Relaxed crystal structures

Co2NbAl (Fm-3m), relaxed in PBE:
{"group": "Fm-3m", "cell": {"a": 5.962}, "sites": [["Co", "8c", 0.25, 0.25, 0.25], ["Nb", "4a", 0, 0, 0], ["Al", "4b", 0.5, 0.5, 0.5]]}
